Relaxed structures from a DFT study of interstitial H near the interface of SiO2 on the polar faces of 4H-SiC

They can include metastable forms and reference structures, such as a clean host or a free molecule. Learned potentials proposed many of the starting structures, and made any amorphous part.

A periodic cell (C182H17O126Si240, charge -1), relaxed in HSE06:
565
Lattice="10.6704 11.089 0 -11.524 11.089 0 -0.8096 0.6209 25.9901" pbc="T T T"
C 4.058 4.634 0.514
C 3.629 15.723 0.51
C 3.165 7.625 0.637
C 2.738 18.713 0.638
C 0.968 5.3 0.733
C -4.945 6.863 0.712
C 6.153 6.864 0.715
C -2.827 9.033 0.713
C 8.273 9.031 0.716
C -3.562 12.137 0.747
C 7.535 12.136 0.743
C -6.589 12.723 0.661
C 4.507 12.722 0.656
C 0.54 16.389 0.737
C 1.887 2.381 0.773
C -1.084 3.052 0.801
C -1.915 6.068 0.813
C 0.179 8.292 0.815
C -5.794 9.818 0.794
C 5.303 9.817 0.791
C -8.78 10.561 0.774
C 2.315 10.562 0.771
C -0.676 11.205 0.781
C 10.424 11.202 0.78
C 1.457 13.471 0.774
C -1.512 14.142 0.806
C -4.493 14.98 0.794
C 6.603 14.98 0.788
C -2.341 17.158 0.818
C -0.245 19.378 0.818
Si 2.75 5.852 1.182
Si -7.897 13.987 1.246
Si 3.198 13.987 1.243
Si 2.322 16.94 1.183
Si -6.224 8.087 1.343
Si 4.873 8.087 1.344
Si -4.065 10.329 1.286
Si 7.032 10.327 1.283
Si -5.79 16.219 1.307
Si 5.306 16.218 1.301
Si 0.606 3.58 1.397
Si -2.363 4.321 1.399
Si -0.229 6.586 1.445
Si -3.246 7.322 1.357
Si 1.892 8.82 1.354
Si -1.119 9.502 1.389
Si -7.063 11.044 1.376
Si 4.032 11.044 1.371
Si -10.065 11.751 1.394
Si 1.03 11.752 1.394
Si -4.928 13.266 1.368
Si 6.168 13.265 1.361
Si 0.178 14.669 1.403
Si -2.788 15.41 1.407
Si -3.672 18.411 1.362
Si 1.467 19.908 1.357
Si -1.544 20.589 1.391
Si -1.893 12.456 1.515
Si 9.204 12.455 1.51
Si -0.655 17.673 1.451
C 2.749 5.844 3.131
C 2.321 16.932 3.133
C -3.224 7.32 3.237
C -6.223 8.074 3.223
C 4.875 8.073 3.225
C 1.903 8.807 3.237
C -4.065 10.316 3.202
C 7.032 10.313 3.198
C 4.033 11.037 3.246
C -4.931 13.242 3.25
C 6.165 13.241 3.243
C -7.904 13.988 3.17
C 3.191 13.989 3.168
C -5.798 16.201 3.204
C 5.297 16.202 3.199
C -3.65 18.408 3.242
C 1.477 19.894 3.241
C 0.618 3.609 3.271
C -2.364 4.358 3.268
C -0.224 6.573 3.295
C -1.101 9.524 3.267
C -7.063 11.037 3.251
C -10.057 11.758 3.269
C 1.039 11.759 3.27
C -1.924 12.48 3.346
C 9.173 12.478 3.34
C 0.189 14.699 3.276
C -2.79 15.447 3.276
C -0.651 17.661 3.301
C -1.526 20.61 3.268
Si 2.34 4.126 3.828
Si 4.447 6.341 3.832
Si -4.508 8.574 3.841
Si 6.59 8.572 3.843
Si 4.88 14.478 3.847
Si 1.911 15.215 3.832
Si 4.018 17.431 3.829
Si 0.209 1.896 3.928
Si -0.654 4.845 3.896
Si -3.663 5.596 3.857
Si 1.495 7.074 3.856
Si -1.519 7.806 3.892
Si -7.493 9.309 3.874
Si 3.604 9.309 3.87
Si 0.616 10.027 3.886
Si -2.373 10.754 3.911
Si 8.723 10.751 3.905
Si -5.355 11.521 3.874
Si 5.741 11.519 3.866
Si -8.34 12.269 3.864
Si 2.756 12.269 3.862
Si -0.219 12.987 3.934
Si -3.227 13.724 3.906
Si 7.869 13.723 3.895
Si -6.216 14.478 3.854
Si -1.082 15.934 3.907
Si -4.089 16.685 3.866
Si 1.067 18.161 3.862
Si -1.945 18.893 3.898
Si 0.19 21.116 3.888
C 2.342 4.127 5.734
C -3.659 5.598 5.744
C 4.453 6.343 5.733
C 1.492 7.076 5.746
C -4.51 8.569 5.735
C 6.59 8.565 5.74
C -6.213 14.472 5.75
C 4.883 14.472 5.742
C 1.911 15.215 5.741
C 4.023 17.434 5.727
C 0.199 1.898 5.796
C -0.656 4.851 5.77
C -1.516 7.809 5.769
C -7.492 9.307 5.764
C 3.605 9.306 5.759
C 0.619 10.03 5.773
C -2.375 10.761 5.788
C 8.722 10.755 5.781
C -5.356 11.511 5.763
C 5.739 11.508 5.753
C -8.342 12.263 5.761
C 2.755 12.264 5.758
C -0.229 12.989 5.803
C -3.229 13.725 5.783
C 7.867 13.722 5.77
C -1.085 15.939 5.782
C -4.084 16.686 5.755
C 1.062 18.163 5.754
C -1.942 18.897 5.776
C 0.193 21.12 5.777
Si 0.639 3.63 6.381
Si -2.372 4.363 6.372
Si 2.76 5.846 6.382
Si -0.218 6.581 6.37
Si -3.236 7.33 6.362
Si -6.214 8.069 6.372
Si 4.882 8.069 6.371
Si 1.905 8.801 6.391
Si -1.088 9.533 6.401
Si -4.084 10.28 6.401
Si 7.012 10.28 6.395
Si -7.061 11.029 6.396
Si 4.033 11.028 6.393
Si -10.043 11.759 6.406
Si 1.054 11.758 6.404
Si -1.945 12.491 6.406
Si 9.15 12.485 6.386
Si -4.939 13.233 6.393
Si 6.155 13.228 6.377
Si -7.912 13.982 6.39
Si 3.184 13.983 6.388
Si 0.206 14.717 6.4
Si -2.799 15.452 6.391
Si -5.794 16.199 6.373
Si 5.299 16.202 6.36
Si 2.333 16.934 6.387
Si -0.649 17.668 6.385
Si -3.659 18.415 6.374
Si 1.478 19.888 6.395
Si -1.514 20.622 6.402
C -2.368 4.36 8.245
C -0.214 6.585 8.24
C -3.238 7.336 8.233
C 5.297 16.204 8.238
C -3.658 18.421 8.249
C 0.644 3.63 8.254
C 2.756 5.845 8.272
C -6.212 8.067 8.262
C 4.883 8.069 8.258
C -9.193 8.799 8.281
C 1.905 8.802 8.276
C -1.087 9.537 8.277
C -4.085 10.282 8.285
C 7.011 10.285 8.279
C -7.063 11.026 8.288
C 4.03 11.024 8.284
C -10.045 11.762 8.29
C 1.053 11.759 8.281
C -1.946 12.492 8.277
C 9.15 12.482 8.252
C -4.942 13.226 8.273
C 6.152 13.219 8.253
C -7.911 13.974 8.283
C 3.186 13.977 8.278
C 0.208 14.717 8.277
C -2.796 15.451 8.264
C -5.795 16.198 8.255
C 2.332 16.934 8.277
C -0.648 17.671 8.258
C -1.51 20.627 8.279
Si -1.058 3.108 8.844
Si -1.936 6.119 8.82
Si 6.562 14.95 8.831
Si 1.05 5.349 8.906
Si -4.935 6.834 8.886
Si -7.909 7.568 8.916
Si 3.185 7.57 8.912
Si 0.197 8.304 8.899
Si -2.8 9.05 8.902
Si -5.789 9.786 8.922
Si 5.305 9.789 8.917
Si -8.766 10.525 8.917
Si 2.326 10.53 8.925
Si -11.761 11.269 8.906
Si -0.657 11.268 8.909
Si -3.652 12.009 8.924
Si 7.446 12.012 8.91
Si -6.638 12.746 8.949
Si 4.454 12.743 8.938
Si -9.614 13.492 8.923
Si 1.484 13.483 8.924
Si -1.501 14.213 8.899
Si -4.517 14.952 8.873
Si -7.497 15.698 8.91
Si 3.604 15.698 8.916
Si 0.626 16.44 8.917
Si -2.365 17.191 8.861
Si -5.365 17.926 8.885
Si -0.232 19.388 8.909
Si -3.227 20.144 8.894
C -1.045 3.095 10.7
C -1.937 6.122 10.663
C -4.527 14.946 10.734
C 6.556 14.941 10.677
C -2.369 17.199 10.719
C 1.045 5.342 10.808
C -4.933 6.833 10.778
C -7.903 7.572 10.814
C 3.187 7.571 10.811
C 0.194 8.293 10.782
C -2.801 9.045 10.79
C -5.79 9.785 10.82
C 5.306 9.791 10.815
C -8.77 10.527 10.801
C 2.319 10.533 10.81
C -11.764 11.278 10.793
C -0.656 11.268 10.781
C -3.649 12.009 10.816
C 7.452 12.02 10.814
C -9.616 13.499 10.824
C 1.492 13.486 10.806
C -1.498 14.21 10.776
C -7.504 15.698 10.802
C 3.612 15.699 10.816
C 0.63 16.439 10.808
C -5.367 17.93 10.768
C -0.236 19.381 10.797
C -3.228 20.156 10.773
C -6.639 12.744 10.875
C 4.456 12.741 10.859
Si -2.366 4.356 11.083
Si -2.81 15.463 11.279
Si -1.511 1.428 11.446
Si 0.602 3.622 11.449
Si -5.328 5.095 11.382
Si 2.753 5.848 11.441
Si -0.261 6.563 11.389
Si -3.216 7.302 11.381
Si -9.201 8.8 11.417
Si 1.893 8.807 11.418
Si -1.078 9.544 11.39
Si -4.078 10.281 11.434
Si 7.015 10.292 11.426
Si -10.052 11.766 11.404
Si -1.926 12.488 11.448
Si 6.177 13.258 11.442
Si 0.209 14.702 11.442
Si -5.781 16.191 11.364
Si 2.338 16.936 11.448
Si -0.68 17.639 11.423
Si -3.651 18.42 11.36
Si -1.512 20.635 11.39
Si -6.197 8.063 11.46
Si 4.893 8.068 11.453
Si -7.074 11 11.48
Si 4.014 11.002 11.479
Si 1.031 11.779 11.463
Si -4.904 13.249 11.477
Si -7.923 13.993 11.497
Si 3.172 13.986 11.495
C -2.357 4.337 12.804
C -2.843 15.487 13.065
C -5.776 16.194 13.213
C -3.648 18.432 13.218
C -5.277 5.083 13.259
C 2.757 5.865 13.342
C -0.291 6.526 13.286
C -3.198 7.265 13.272
C -9.217 8.799 13.288
C 1.87 8.802 13.285
C -1.073 9.537 13.254
C -4.084 10.267 13.316
C 7.011 10.306 13.31
C -10.048 11.768 13.259
C 1.004 11.809 13.313
C -1.948 12.461 13.327
C 0.229 14.73 13.3
C 2.372 16.96 13.347
C -0.706 17.609 13.326
C -1.51 20.647 13.256
C -1.514 1.454 13.419
C 0.562 3.623 13.399
C -6.177 8.056 13.399
C 4.903 8.068 13.389
C -7.079 10.978 13.4
C 4.013 10.988 13.393
C -4.887 13.258 13.408
C 6.198 13.274 13.369
C -7.938 14.015 13.455
C 3.172 14.007 13.451
Si -0.904 4.791 13.832
Si -3.459 5.436 13.778
Si -1.5 7.81 13.833
Si -4.048 16.686 13.782
Si -1.939 18.895 13.826
Si -2.742 2.881 13.861
Si -6.539 6.3 13.911
Si 4.514 6.312 13.896
Si 1.406 7.082 13.884
Si -4.434 8.524 13.948
Si 6.645 8.563 13.93
Si -10.481 10.045 13.873
Si 0.617 10.08 13.882
Si -2.36 10.754 13.887
Si 8.724 10.778 13.915
Si -6.159 14.512 13.941
Si 4.923 14.503 13.947
Si -1.206 15.79 13.907
Si 1 18.163 13.893
Si 0.224 1.872 13.983
Si 2.244 4.197 14.027
Si -7.541 9.214 14.028
Si 3.542 9.226 14.024
Si -5.352 11.513 13.963
Si 5.73 11.532 13.951
Si -8.36 12.239 13.953
Si 2.697 12.236 13.954
Si -3.066 13.853 13.952
Si 1.842 15.283 13.995
Si -0.401 13.159 14.207
C -2.377 4.405 15.119
C -1.758 14.497 15.172
H 1.251 7.138 15.333
H -3.973 16.646 15.264
H 0.86 18.246 15.341
O -6.298 6.159 15.541
O 4.757 6.164 15.523
O -1.563 7.93 15.464
O -10.428 10.212 15.518
O 0.715 10.152 15.537
O -2.357 10.504 15.527
O 8.73 10.512 15.545
O -2.016 19.022 15.455
O 0.422 1.653 15.645
O 1.989 4.47 15.645
O -4.106 8.558 15.579
O 6.971 8.581 15.562
O -7.768 8.932 15.648
O 3.334 8.93 15.647
O -5.467 11.502 15.581
O 5.649 11.538 15.571
O -8.574 12.12 15.583
O 2.582 12.072 15.593
O -5.974 14.74 15.565
O 5.096 14.716 15.578
O 1.576 15.569 15.621
O 0.056 12.663 15.773
Si -2.607 9.002 16.103
Si -3.056 20.09 16.102
H -2.393 4.445 16.204
Si -9.996 11.63 16.205
Si 1.17 11.564 16.227
H -1.673 14.516 16.247
Si -6.323 16.021 16.487
Si 4.757 15.996 16.504
H -0.7 1.752 17.083
Si 2.418 5.118 17.073
O 2.458 6.729 17.068
Si -8.026 8.232 17.102
Si 3.09 8.224 17.099
Si -5.305 11.821 17.138
Si 5.796 11.832 17.134
Si 1.97 16.207 17.062
O 2.016 17.824 17.082
H -1.07 12.706 17.165
O -4.069 12.833 17.325
O 7.027 12.857 17.323
O -7.627 15.641 17.371
O 3.45 15.647 17.385
O -4.832 5.264 17.646
O -5.259 16.39 17.64
O -2.352 8.942 17.674
O -6.637 12.544 17.731
O 4.469 12.54 17.747
O -2.781 20.027 17.669
O -6.577 8.177 17.802
O 4.549 8.174 17.783
O 6.073 10.398 17.849
O 1.306 11.431 17.834
O -9.872 11.488 17.806
O -1.077 1.543 17.948
O -5.044 10.393 17.868
O -1.508 12.557 18.017
O 2.1 9.031 18.095
O -9.026 9.085 18.051
O 1.528 4.581 18.315
O 1.081 15.662 18.301
Si -2.913 13.216 18.384
Si 8.182 13.242 18.379
O -2.38 3.775 18.502
O -2.795 14.839 18.495
Si -5.528 9.056 18.64
Si 5.588 9.059 18.625
O -2.15 6.475 18.702
O -2.566 17.555 18.686
Si -2.711 7.984 18.917
Si -9.614 10.315 18.922
Si -3.126 19.06 18.91
O -4.321 8.059 19.033
Si 1.506 10.267 18.954
O -4.735 19.15 19.035
Si -6.962 13.303 19.126
Si 4.124 13.293 19.14
Si -5.225 5.024 19.238
Si -5.645 16.126 19.227
O -8.522 13.691 19.279
O 2.566 13.689 19.273
O -6.036 14.572 19.393
O 5.054 14.561 19.416
Si -2.406 5.069 19.475
Si -2.823 16.143 19.452
Si 1.898 3.711 19.642
Si 1.458 14.796 19.629
H -6.274 5.921 19.713
O 0.085 9.991 19.662
H -6.693 17.015 19.72
O -0.348 21.113 19.655
O -3.382 12.557 19.792
O 7.75 12.553 19.78
O -6.227 9.543 20
O 4.888 9.549 19.982
O -3.881 5.219 20.121
O -8.574 10.656 20.139
O -4.296 16.308 20.104
O 0.54 3.011 20.178
O -2.053 8.59 20.247
O 2.524 10.603 20.192
O 0.108 14.091 20.176
O -2.458 19.668 20.236
O -6.552 12.247 20.27
O 4.52 12.239 20.289
O -1.317 4.842 20.64
O -1.738 15.93 20.626
Si 4.074 10.744 20.673
Si -7.03 10.764 20.658
Si -1.008 9.68 20.806
Si -1.429 20.768 20.802
O 2.441 4.66 20.87
O 2.004 15.749 20.855
Si -0.506 3.594 21.28
O -1.852 10.971 21.295
O 9.241 10.96 21.3
Si -2.851 12.25 21.275
Si 8.255 12.247 21.274
Si -0.938 14.68 21.273
O -1.533 2.446 21.73
O -1.971 13.539 21.73
O 1.059 6.696 21.764
O 0.63 17.783 21.762
O -0.255 9.005 22.074
O -0.668 20.095 22.065
Si 1.661 5.244 22.17
O -6.579 10.691 22.215
O 4.549 10.663 22.221
O -4.165 12.022 22.219
O 6.935 12.03 22.21
Si 1.23 16.328 22.161
O 0.42 4.215 22.478
O -0.012 15.302 22.472
Si 0.195 7.631 22.763
Si -0.229 18.719 22.762
Si -5.472 11.531 23.065
Si 5.637 11.528 23.066
O -1.12 6.781 23.222
O -1.547 17.877 23.225
O 2.537 5.492 23.509
O 2.11 16.572 23.499
O -6.297 12.661 23.844
O 4.794 12.653 23.834
O 1.146 7.919 24.048
O 0.722 19.007 24.046
O -2.265 4.459 24.127
O -2.695 15.553 24.133
O -7.401 14.79 24.247
O 3.701 14.789 24.244
O -1.344 2.03 24.34
O -6.026 5.998 24.323
O -7.166 8.188 24.287
O -4.424 8.249 24.306
O 3.931 8.189 24.289
O -4.939 10.651 24.299
O 6.178 10.664 24.307
O -1.768 13.126 24.342
O -6.451 17.088 24.327
O -4.853 19.343 24.306
O -8.721 10.117 24.353
O 2.374 10.118 24.351
O -2.391 10.384 24.36
O -11.096 11.256 24.355
O -0.004 11.255 24.354
O -8.892 12.672 24.387
O 2.201 12.673 24.383
O -2.807 21.462 24.363
Si -1.504 5.873 24.492
Si -1.932 16.967 24.495
Si -7.845 16.264 24.618
Si 3.25 16.262 24.611
Si -5.784 7.518 24.837
Si 5.314 7.519 24.84
Si -8.661 8.564 24.779
Si 2.435 8.565 24.779
Si -7.439 13.293 24.767
Si 3.657 13.291 24.761
Si -3.788 9.679 24.85
Si 7.317 9.677 24.854
Si -9.597 11.326 24.924
Si 1.496 11.327 24.921
Si -1.469 11.634 24.91
Si 9.633 11.629 24.91
Si -2.301 3.121 25.07
Si -2.728 14.214 25.075
O -0.097 5.665 25.313
O -0.526 16.756 25.316
O -2.541 6.762 25.371
O -4.077 13.234 25.363
O 7.017 13.236 25.358
O -2.968 17.856 25.376
H 0.995 3.011 25.67
H -0.651 8.869 25.711
H 4.464 10.447 25.689
H -6.632 10.451 25.692
H 0.562 14.102 25.67
H -5.271 15.588 25.69
H 5.823 15.587 25.684
H -1.075 19.953 25.715
